Relaxed structures: P21/c HfO2(11-1) on P21/c TaON(11-1)

1 cell of HfO2(11-1) on 1 of TaON(11-1), with [101] along [101]; the film is strained by −2.1% and −2.7% in the plane and +1.8% along its normal. The learned potential PET-MAD placed the film on the substrate, for up to three pairs of terminations. DFT then relaxed up to 6 Å on each side of the interface, with the rest of the substrate held and the rest of the film rigid, and the same atoms of each slab alone.

The slab of P21/c TaON(11-1) alone (24 N, 24 O and 24 Ta atoms), relaxed in r2SCAN+rVV10:
72
Lattice="6.5438 0 0 3.1038 6.3443 0 0 0 30.72" pbc="T T F"
O 4.089 2.143 6.585
N 1.186 1.317 6.883
N 5.754 4.385 6.927
O 5.665 0.135 7.341
Ta 5.869 2.36 7.352
O 2.901 4.214 7.634
Ta 4.271 5.789 7.595
Ta 2.66 2.187 7.93
Ta 7.475 5.063 7.899
N 3.007 0.143 8.364
N 7.354 3.153 8.602
O 4.774 2.341 8.95
O 3.967 6.031 9.526
N 7.826 5.365 9.915
N 2.562 2.02 10.1
Ta 5.969 6.264 10.405
Ta 7.719 3.397 10.646
O 5.7 4.272 10.616
Ta 4.399 2.723 10.873
O 6.407 1.862 10.958
Ta 9.214 6.247 11.145
N 3.019 4.136 11.401
N 4.255 0.787 11.629
O 1.554 0.071 11.96
O 7.421 3.72 12.632
N 4.733 3.007 12.966
N 9.066 6.002 13.197
Ta 2.867 3.895 13.454
Ta 4.587 1.079 13.727
O 2.597 1.918 13.685
Ta 1.284 0.357 13.93
O 6.378 5.863 13.972
Ta 6.108 3.886 14.203
N 6.453 1.779 14.46
N 4.242 4.774 14.691
O 8.098 4.061 15.025
O 4.317 1.366 15.697
N 1.629 0.652 16.031
N 5.963 3.648 16.262
Ta 6.307 1.541 16.519
O 9.141 5.908 16.75
Ta 4.587 5.069 16.792
O 3.274 3.509 17.037
Ta 7.828 4.348 16.994
Ta 3.004 1.532 17.268
N 6.453 5.769 17.525
N 7.683 2.42 17.756
O 4.994 1.707 18.09
O 4.317 5.356 18.762
N 8.168 4.649 19.086
N 2.854 1.284 19.327
Ta 6.31 5.528 19.569
Ta 1.472 2.706 19.84
O 6.009 3.567 19.766
O 6.716 1.155 20.113
Ta 4.7 2.027 20.086
Ta 3.009 5.501 20.323
N 3.307 3.412 20.61
N 4.589 0.054 20.817
O 5.015 5.72 21.189
O 7.648 3.093 21.772
N 5.046 2.287 22.127
N 2.869 5.281 22.366
Ta 4.921 0.354 22.812
Ta 3.177 3.249 22.788
O 2.946 1.204 23.031
Ta 4.714 5.971 23.115
Ta 6.524 3.063 23.366
O 6.744 5.305 23.405
N 6.644 1.047 23.772
N 4.685 4.102 23.854
O 1.785 3.274 24.14
